Relaxed surfaces of NbOI2 (C2)

Miller indices refer to the conventional cell with roughly a = 15.1 Å, b = 3.9 Å, c = 7.5 Å, beta = 105.5°. A slab's termination, or an adsorbate's site, needn't be the most stable one. Unless it was free, the lattice is the bulk crystal's, which may come from another functional.

A (100) slab (8 I, 4 Nb and 4 O atoms), relaxed in r2SCAN+rVV10:
16
Lattice="3.8979 0 0 0 7.5271 0 0 0 26.751" pbc="T T F"
I 3.749 7.223 7.371
I 3.726 3.466 7.789
O 1.811 1.298 9.664
Nb 3.875 1.264 9.663
O 1.81 5.629 9.677
Nb 3.873 5.665 9.67
I 3.73 3.457 11.554
I 3.744 7.239 11.956
I 1.795 5.184 14.795
I 1.781 1.439 15.197
Nb 1.926 3.632 17.088
O 3.76 3.598 17.087
Nb 1.924 6.759 17.081
O 3.758 6.794 17.074
I 1.777 1.43 18.962
I 1.8 5.2 19.38
